Relaxed structures: Pnma Ni2Si(101) on P63/mmc MnAs(10-10)

2 cells of Ni2Si(101) on 3 of MnAs(10-10), with [010] along [1-210]; the film is strained by +1.0% and −0.2% in the plane and −0.6% along its normal. The learned potential PET-MAD placed the film on the substrate, for up to three pairs of terminations. DFT then relaxed up to 6 Å on each side of the interface, with the rest of the substrate held and the rest of the film rigid, and the same atoms of each slab alone.

The interface (24 As, 24 Mn, 48 Ni and 24 Si atoms), relaxed in r2SCAN+rVV10:
120
Lattice="3.736 0 0 0 17.0574 0 0 0 38.4" pbc="T T F"
As 0 1.421 7.211
As 0 7.107 7.211
As 0 12.793 7.211
Mn 1.868 0 8.289
Mn 1.868 2.843 8.289
Mn 1.868 5.686 8.289
Mn 1.868 8.529 8.289
Mn 1.868 11.372 8.289
Mn 1.868 14.215 8.289
As 0 4.264 9.368
As 0 9.95 9.368
As 0 15.636 9.368
As 1.868 1.421 10.446
As 1.868 7.107 10.446
As 1.868 12.793 10.446
Mn 0 0 11.525
Mn 0 2.843 11.525
Mn 0 5.686 11.525
Mn 0 8.529 11.525
Mn 0 11.372 11.525
Mn 0 14.215 11.525
As 1.868 4.264 12.603
As 1.868 9.95 12.603
As 1.868 15.636 12.603
As 0 1.421 13.682
As 0 7.107 13.682
As 0 12.793 13.682
Mn 1.868 2.871 14.732
Mn 1.868 5.739 14.678
Mn 1.868 17.015 14.72
Mn 1.868 8.558 14.789
Mn 1.868 11.389 14.809
Mn 1.868 14.196 14.821
As 0 4.429 15.705
As 0 10.02 15.897
As 0 15.607 15.906
As 1.868 1.341 16.791
As 1.868 7.035 16.895
As 1.868 12.808 17.049
Mn 3.736 2.82 17.483
Mn 3.736 8.465 17.889
Mn 3.736 0.117 18.008
Mn 3.736 5.63 18.105
Mn 3.736 14.23 18.248
Mn 3.736 11.445 18.28
As 1.867 3.799 18.887
As 1.867 9.762 19.013
As 1.867 15.882 19.074
Ni 3.735 2.397 19.816
Si 3.735 7.152 20.06
Ni 1.867 5.585 20.398
Ni 1.867 14.031 20.38
Ni 3.735 9.488 20.523
Ni 1.867 11.495 20.535
Si 3.735 12.814 20.648
Si 3.735 0.445 20.77
Ni 1.867 3.062 21.142
Ni 1.867 7.948 21.203
Si 3.735 4.343 21.303
Ni 1.867 16.306 21.364
Ni 3.735 14.611 22.149
Ni 3.735 6.383 22.168
Si 1.867 9.967 22.23
Ni 3.735 11.271 22.43
Si 1.867 1.219 22.523
Ni 1.867 13.002 22.601
Ni 3.735 2.497 22.664
Ni 1.867 4.826 22.857
Ni 3.735 8.758 23.033
Ni 3.735 16.994 23.039
Si 1.867 7.069 23.284
Si 1.867 15.246 23.374
Si 3.735 12.917 24.019
Si 3.735 4.41 24.115
Ni 1.867 2.733 24.346
Ni 1.867 11.164 24.26
Ni 3.735 6.743 24.687
Ni 3.736 15.199 24.732
Ni 1.867 0.094 24.764
Ni 1.867 8.646 24.818
Si 3.735 1.444 24.947
Si 3.735 9.988 24.998
Ni 1.867 13.552 25.235
Ni 1.867 5.098 25.329
Ni 0 3.414 26.159
Ni 0 11.943 26.159
Si 1.867 7.046 26.474
Si 1.867 15.574 26.474
Ni 3.735 8.388 26.633
Ni 3.735 16.916 26.633
Ni 1.866 1.762 26.661
Ni 1.866 10.291 26.661
Ni 3.733 5.816 27.049
Ni 3.733 14.344 27.049
Si 1.868 4.061 27.333
Si 1.868 12.589 27.333
Si 3.735 1.677 28.023
Si 3.735 10.205 28.023
Ni 1.867 8.456 28.343
Ni 1.867 16.985 28.343
Ni 3.735 3.975 28.69
Ni 3.735 12.503 28.69
Ni 1.866 5.81 28.803
Ni 1.866 14.338 28.803
Si 0 7.134 29.114
Si 0 15.663 29.114
Ni 1.866 2.351 29.165
Ni 1.866 10.88 29.165
Ni 0.001 0.632 30.073
Ni 0.001 9.161 30.073
Si 1.869 4.237 30.588
Ni 0 5.492 30.63
Ni 1.871 7.501 30.605
Si 1.869 12.766 30.588
Ni 0 14.021 30.63
Ni 1.871 16.029 30.605
Ni 0 2.883 30.909
Ni 0 11.412 30.909
Si 1.869 1.263 31.186
Si 1.869 9.792 31.186

The strained slab of Pnma Ni2Si(101) alone (48 Ni and 24 Si atoms), relaxed in r2SCAN+rVV10:
72
Lattice="3.736 0 0 0 17.0574 0 0 0 24" pbc="T T F"
Si 3.735 7.402 6.519
Si 3.735 15.931 6.519
Ni 1.867 5.791 6.731
Ni 1.867 14.319 6.731
Ni 3.735 1.126 7.049
Ni 1.867 3.203 6.977
Si 3.735 4.443 6.977
Ni 3.735 9.655 7.049
Ni 1.867 11.731 6.977
Si 3.735 12.972 6.977
Ni 1.867 8.01 7.631
Ni 1.867 16.538 7.631
Si 1.867 1.553 8.47
Ni 3.735 6.283 8.512
Si 1.867 10.082 8.47
Ni 3.735 14.812 8.512
Ni 3.735 2.911 8.774
Ni 3.735 11.44 8.774
Ni 1.867 4.708 8.988
Ni 1.867 13.237 8.988
Ni 3.735 0.233 9.362
Ni 3.735 8.762 9.362
Si 1.867 6.994 9.646
Si 1.867 15.523 9.646
Si 3.735 4.524 10.364
Si 3.735 13.053 10.364
Ni 1.867 2.745 10.55
Ni 1.867 11.274 10.55
Ni 3.735 6.831 11.018
Ni 3.735 15.36 11.018
Ni 1.867 0.204 11.084
Ni 1.867 8.733 11.084
Si 3.735 1.566 11.256
Si 3.735 10.095 11.256
Ni 1.867 5.168 11.555
Ni 1.867 13.697 11.555
Ni 0 3.534 12.447
Ni 0 12.062 12.447
Si 1.867 7.165 12.763
Si 1.867 15.693 12.763
Ni 1.866 1.881 12.949
Ni 3.735 8.507 12.921
Ni 1.866 10.41 12.949
Ni 3.735 17.036 12.921
Ni 3.732 5.935 13.338
Ni 3.732 14.463 13.338
Si 1.868 4.18 13.622
Si 1.868 12.709 13.622
Si 3.735 1.796 14.311
Si 3.735 10.324 14.311
Ni 1.867 0.047 14.631
Ni 1.867 8.575 14.631
Ni 3.734 4.094 14.979
Ni 3.734 12.622 14.979
Ni 1.866 5.929 15.091
Ni 1.866 14.458 15.091
Si 0 7.253 15.402
Si 0 15.782 15.402
Ni 1.866 2.47 15.454
Ni 1.866 10.999 15.454
Ni 0.001 0.751 16.361
Ni 0.001 9.28 16.361
Si 1.868 4.356 16.876
Ni 0 5.612 16.919
Ni 1.87 7.62 16.894
Si 1.868 12.885 16.876
Ni 0 14.14 16.919
Ni 1.87 16.149 16.894
Ni 3.736 3.002 17.197
Ni 3.736 11.531 17.197
Si 1.869 1.382 17.474
Si 1.869 9.911 17.474

The interface (24 As, 24 Mn, 48 Ni and 24 Si atoms), relaxed in r2SCAN+rVV10:
120
Lattice="3.736 0 0 0 17.0574 0 0 0 38.4" pbc="T T F"
As 0 1.421 7.35
As 0 7.107 7.35
As 0 12.793 7.35
Mn 1.868 0 8.428
Mn 1.868 2.843 8.428
Mn 1.868 5.686 8.428
Mn 1.868 8.529 8.428
Mn 1.868 11.372 8.428
Mn 1.868 14.215 8.428
As 0 4.264 9.507
As 0 9.95 9.507
As 0 15.636 9.507
As 1.868 1.421 10.585
As 1.868 7.107 10.585
As 1.868 12.793 10.585
Mn 0 0 11.664
Mn 0 2.843 11.664
Mn 0 5.686 11.664
Mn 0 8.529 11.664
Mn 0 11.372 11.664
Mn 0 14.215 11.664
As 1.868 4.264 12.742
As 1.868 9.95 12.742
As 1.868 15.636 12.742
As 0 1.421 13.821
As 0 7.107 13.821
As 0 12.793 13.821
Mn 1.868 8.527 14.813
Mn 1.868 0.013 14.93
Mn 1.868 2.826 14.875
Mn 1.868 5.665 14.871
Mn 1.868 11.351 14.93
Mn 1.868 14.216 14.964
As 0 4.18 15.89
As 0 9.859 15.946
As 0 15.673 16.025
As 1.868 7.209 16.934
As 1.868 1.509 17.117
As 1.868 12.659 17.184
Mn 0 5.783 17.743
Mn 0 11.149 18.044
Mn 0.001 0.129 18.319
Mn 0 2.897 18.313
Mn 3.736 8.376 18.294
Mn 0.001 13.754 18.683
As 1.869 15.473 18.736
As 1.868 4.676 18.839
As 1.867 9.819 19.09
Ni 1.867 11.958 19.908
Ni 1.867 3.012 20.335
Si 3.735 6.801 20.334
Ni 3.735 1.457 20.626
Ni 1.867 8.108 20.644
Si 3.734 15.559 20.734
Ni 1.866 16.787 20.727
Ni 3.735 10.282 20.76
Ni 1.866 14.224 20.906
Ni 1.867 5.58 21.007
Si 3.735 12.599 21.078
Si 3.735 3.784 21.368
Si 1.867 1.511 22.107
Si 1.867 9.94 22.112
Ni 3.735 8.279 22.354
Ni 3.734 16.881 22.531
Ni 1.867 12.264 22.557
Ni 3.735 5.682 22.696
Ni 3.734 14.223 22.735
Ni 1.867 3.779 22.759
Si 1.867 7.016 22.919
Si 1.866 15.549 22.982
Ni 3.735 2.149 23.319
Ni 3.735 10.634 23.283
Ni 1.866 0.447 24.177
Ni 1.866 8.937 24.167
Si 3.734 4.127 24.428
Si 3.734 12.609 24.379
Ni 1.866 5.442 24.617
Ni 1.866 13.914 24.604
Ni 3.735 7.298 24.691
Ni 3.735 15.82 24.736
Ni 1.867 2.841 25.05
Ni 1.867 11.356 24.996
Si 3.734 1.061 25.34
Si 3.734 9.598 25.322
Si 1.867 7.176 26.095
Si 1.867 15.705 26.095
Ni 3.733 5.44 26.387
Ni 3.733 13.969 26.387
Ni 1.866 0.952 26.709
Ni 1.866 9.48 26.709
Ni 3.735 2.835 26.769
Ni 3.735 11.364 26.769
Si 1.867 4.179 26.948
Si 1.867 12.708 26.948
Ni 3.735 7.811 27.269
Ni 3.735 16.34 27.269
Ni 1.868 6.118 28.124
Ni 1.868 14.647 28.124
Si 3.735 1.262 28.487
Si 3.735 9.79 28.487
Ni 1.867 2.605 28.621
Ni 1.867 11.133 28.621
Ni 0.001 4.457 28.669
Ni 0.001 12.986 28.669
Ni 1.866 8.468 28.914
Ni 1.866 16.997 28.914
Si 0 6.784 29.363
Si 0 15.313 29.363
Si 1.867 4.224 30.298
Si 1.867 12.753 30.298
Ni 3.735 2.675 30.399
Ni 3.735 11.204 30.399
Ni 3.734 0.144 30.633
Ni 3.734 8.673 30.633
Ni 1.868 6.785 30.679
Ni 1.868 15.314 30.679
Si 1.866 1.382 30.792
Si 1.866 9.911 30.792
Ni 3.734 5.211 31.01
Ni 3.734 13.74 31.01

The strained slab of Pnma Ni2Si(101) alone (48 Ni and 24 Si atoms), relaxed in r2SCAN+rVV10:
72
Lattice="3.736 0 0 0 17.0574 0 0 0 24" pbc="T T F"
Ni 1.864 3.008 6.646
Ni 1.864 11.536 6.646
Si 3.732 6.82 6.832
Si 3.732 15.348 6.832
Ni 3.732 1.404 7.009
Ni 3.732 9.933 7.009
Ni 1.864 8.043 7.055
Ni 1.864 16.572 7.055
Si 3.732 3.958 7.343
Ni 1.864 5.558 7.285
Si 3.732 12.487 7.343
Ni 1.864 14.087 7.285
Si 1.864 1.442 8.296
Si 1.864 9.971 8.296
Ni 3.732 8.21 8.744
Ni 3.732 16.739 8.744
Ni 1.864 3.734 9.004
Ni 3.732 5.591 9.024
Ni 1.864 12.263 9.004
Ni 3.732 14.12 9.024
Si 1.864 6.924 9.236
Si 1.864 15.453 9.236
Ni 3.732 2.048 9.569
Ni 3.732 10.576 9.569
Ni 1.864 0.385 10.404
Ni 1.864 8.913 10.404
Si 3.732 4.024 10.682
Si 3.732 12.553 10.682
Ni 1.864 5.36 10.921
Ni 1.864 13.889 10.921
Ni 3.732 7.252 11.005
Ni 3.732 15.781 11.005
Ni 1.864 2.77 11.312
Ni 1.864 11.299 11.312
Si 3.732 1.019 11.597
Si 3.732 9.548 11.597
Si 1.864 7.127 12.379
Si 1.864 15.656 12.379
Ni 3.731 5.391 12.67
Ni 3.731 13.919 12.67
Ni 1.863 0.902 12.992
Ni 1.863 9.431 12.992
Ni 3.732 2.786 13.052
Ni 3.732 11.315 13.052
Si 1.865 4.13 13.231
Si 1.865 12.659 13.231
Ni 3.732 7.762 13.553
Ni 3.732 16.29 13.553
Ni 1.865 6.069 14.407
Ni 1.865 14.597 14.407
Si 3.733 1.212 14.771
Si 3.733 9.741 14.771
Ni 1.864 2.555 14.904
Ni 1.864 11.084 14.904
Ni 3.734 4.407 14.952
Ni 3.734 12.936 14.952
Ni 1.864 8.418 15.197
Ni 1.864 16.947 15.197
Si 3.733 6.735 15.646
Si 3.733 15.264 15.646
Si 1.865 4.175 16.581
Si 1.865 12.704 16.581
Ni 3.732 2.625 16.683
Ni 3.732 11.154 16.683
Ni 3.731 0.095 16.916
Ni 3.731 8.624 16.916
Ni 1.865 6.736 16.962
Ni 1.865 15.265 16.962
Si 1.864 1.333 17.075
Si 1.864 9.861 17.075
Ni 3.731 5.162 17.293
Ni 3.731 13.691 17.293

The interface (24 As, 24 Mn, 48 Ni and 24 Si atoms), relaxed in r2SCAN+rVV10:
120
Lattice="3.736 0 0 0 17.0574 0 0 0 38.4" pbc="T T F"
As 0 1.421 7.03
As 0 7.107 7.03
As 0 12.793 7.03
Mn 1.868 0 8.108
Mn 1.868 2.843 8.108
Mn 1.868 5.686 8.108
Mn 1.868 8.529 8.108
Mn 1.868 11.372 8.108
Mn 1.868 14.215 8.108
As 0 4.264 9.187
As 0 9.95 9.187
As 0 15.636 9.187
As 1.868 1.421 10.265
As 1.868 7.107 10.265
As 1.868 12.793 10.265
Mn 0 0 11.344
Mn 0 2.843 11.344
Mn 0 5.686 11.344
Mn 0 8.529 11.344
Mn 0 11.372 11.344
Mn 0 14.215 11.344
As 1.868 4.264 12.422
As 1.868 9.95 12.422
As 1.868 15.636 12.422
As 0 1.421 13.501
As 0 7.107 13.501
As 0 12.793 13.501
Mn 1.868 2.862 14.531
Mn 1.868 14.217 14.55
Mn 1.868 0.009 14.558
Mn 1.868 5.671 14.569
Mn 1.868 8.518 14.591
Mn 1.868 11.378 14.613
As 0 15.609 15.575
As 0.001 4.246 15.655
As 0 9.932 15.681
As 1.869 1.512 16.649
As 1.87 7.014 16.733
As 1.868 12.911 16.756
Mn 0 0.096 17.568
Mn 0.004 5.667 17.791
Mn 0.003 2.802 17.898
Mn 0 14.3 17.861
Mn 0.001 8.307 17.962
Mn 0 11.59 17.957
As 1.868 9.897 18.279
As 1.867 15.792 18.547
As 1.872 4.357 18.733
Si 0.009 1.271 19.947
Ni 0.007 13.09 20.14
Ni 1.876 2.548 20.172
Si 0.009 9.944 20.201
Ni 1.877 11.249 20.199
Ni 0.006 4.742 20.267
Si 0.007 7.032 20.315
Ni 1.877 8.584 20.32
Ni 1.878 17.024 20.479
Si 0.01 15.28 20.763
Si 1.876 13.087 21.509
Si 1.875 4.41 21.611
Ni 0.008 2.739 21.863
Ni 1.876 6.715 21.949
Ni 0.009 11.331 21.942
Ni 0.009 8.64 22.14
Ni 0.009 0.116 22.163
Ni 1.877 15.288 22.204
Si 1.877 1.453 22.391
Si 1.877 9.986 22.4
Ni 0.009 13.663 22.736
Ni 0.008 5.098 22.76
Ni 1.876 3.373 23.639
Ni 1.877 11.954 23.583
Si 0.009 7.072 23.815
Si 0.009 15.615 23.89
Ni 1.877 8.371 24.027
Ni 0.009 1.734 24.149
Ni 1.877 16.93 24.073
Ni 0.009 10.27 24.156
Ni 1.877 5.808 24.429
Ni 1.877 14.324 24.481
Si 0.008 4.036 24.777
Si 0.009 12.563 24.763
Si 1.877 1.637 25.524
Si 1.877 10.165 25.524
Ni 0.009 8.423 25.827
Ni 0.009 16.952 25.827
Ni 1.876 3.925 26.159
Ni 0.009 5.808 26.204
Ni 1.876 12.454 26.159
Ni 0.009 14.336 26.204
Si 1.878 7.162 26.366
Si 1.878 15.691 26.366
Ni 0.008 2.254 26.741
Ni 0.008 10.783 26.741
Ni 1.877 0.595 27.569
Ni 1.877 9.124 27.569
Si 0.008 4.247 27.929
Si 0.008 12.776 27.929
Ni 1.875 5.603 28.081
Ni 0.008 7.452 28.061
Ni 1.875 14.131 28.081
Ni 0.008 15.981 28.061
Ni 1.875 2.944 28.401
Ni 1.875 11.473 28.401
Si 0.009 1.206 28.869
Si 0.009 9.735 28.869
Si 1.876 7.541 29.423
Si 1.876 16.07 29.423
Ni 0.006 5.667 29.839
Ni 0.006 14.195 29.839
Ni 0.006 3.116 30.086
Ni 0.006 11.645 30.086
Ni 1.876 1.244 30.184
Ni 1.876 9.773 30.184
Si 1.875 4.358 30.301
Si 1.875 12.887 30.301
Ni 0.007 8.08 30.579
Ni 0.007 16.609 30.579
Ni 1.872 6.408 31.251
Ni 1.872 14.937 31.251

The strained slab of Pnma Ni2Si(101) alone (48 Ni and 24 Si atoms), relaxed in r2SCAN+rVV10:
72
Lattice="3.736 0 0 0 17.0574 0 0 0 25.6" pbc="T T F"
Si 0.013 1.411 7.125
Si 0.013 9.868 7.118
Ni 1.881 2.666 7.352
Ni 1.881 11.115 7.352
Ni 0.012 4.946 7.505
Ni 1.881 0.19 7.618
Ni 1.881 8.646 7.6
Ni 0.013 13.592 7.572
Si 0.013 7.165 7.666
Si 0.013 15.804 7.66
Si 1.88 4.508 8.701
Si 1.881 12.981 8.699
Ni 0.013 11.407 8.948
Ni 0.012 2.887 8.984
Ni 1.881 15.256 9.065
Ni 1.881 6.782 9.16
Ni 0.013 8.764 9.33
Ni 0.013 0.269 9.36
Si 1.881 1.592 9.538
Si 1.881 10.094 9.526
Ni 0.013 5.177 9.979
Ni 0.013 13.676 10.012
Ni 1.881 3.504 10.766
Ni 1.881 12.009 10.771
Si 0.013 7.181 10.978
Si 0.013 15.698 10.957
Ni 1.881 8.493 11.175
Ni 1.881 17.013 11.159
Ni 0.013 1.854 11.291
Ni 0.013 10.365 11.27
Ni 1.881 5.919 11.594
Ni 1.881 14.449 11.589
Si 0.012 4.121 11.954
Si 0.012 12.623 11.969
Si 1.881 1.746 12.66
Si 1.881 10.275 12.66
Ni 0.013 0.005 12.963
Ni 0.013 8.533 12.963
Ni 1.88 4.035 13.295
Ni 0.013 5.918 13.34
Ni 1.88 12.564 13.295
Ni 0.013 14.446 13.34
Si 1.882 7.272 13.502
Si 1.882 15.801 13.502
Ni 0.012 2.364 13.877
Ni 0.012 10.893 13.877
Ni 1.881 0.705 14.705
Ni 1.881 9.234 14.705
Si 0.012 4.357 15.065
Si 0.012 12.886 15.065
Ni 1.879 5.713 15.217
Ni 0.011 7.562 15.197
Ni 1.879 14.241 15.217
Ni 0.011 16.091 15.197
Ni 1.879 3.054 15.537
Ni 1.879 11.583 15.537
Si 0.013 1.316 16.005
Si 0.013 9.845 16.005
Si 1.88 7.651 16.559
Si 1.88 16.18 16.559
Ni 0.01 5.777 16.975
Ni 0.01 14.305 16.975
Ni 0.01 3.226 17.222
Ni 0.01 11.755 17.222
Ni 1.88 1.354 17.32
Ni 1.88 9.883 17.32
Si 1.878 4.468 17.437
Si 1.878 12.997 17.437
Ni 0.011 8.19 17.715
Ni 0.011 16.719 17.715
Ni 1.876 6.518 18.387
Ni 1.876 15.047 18.387
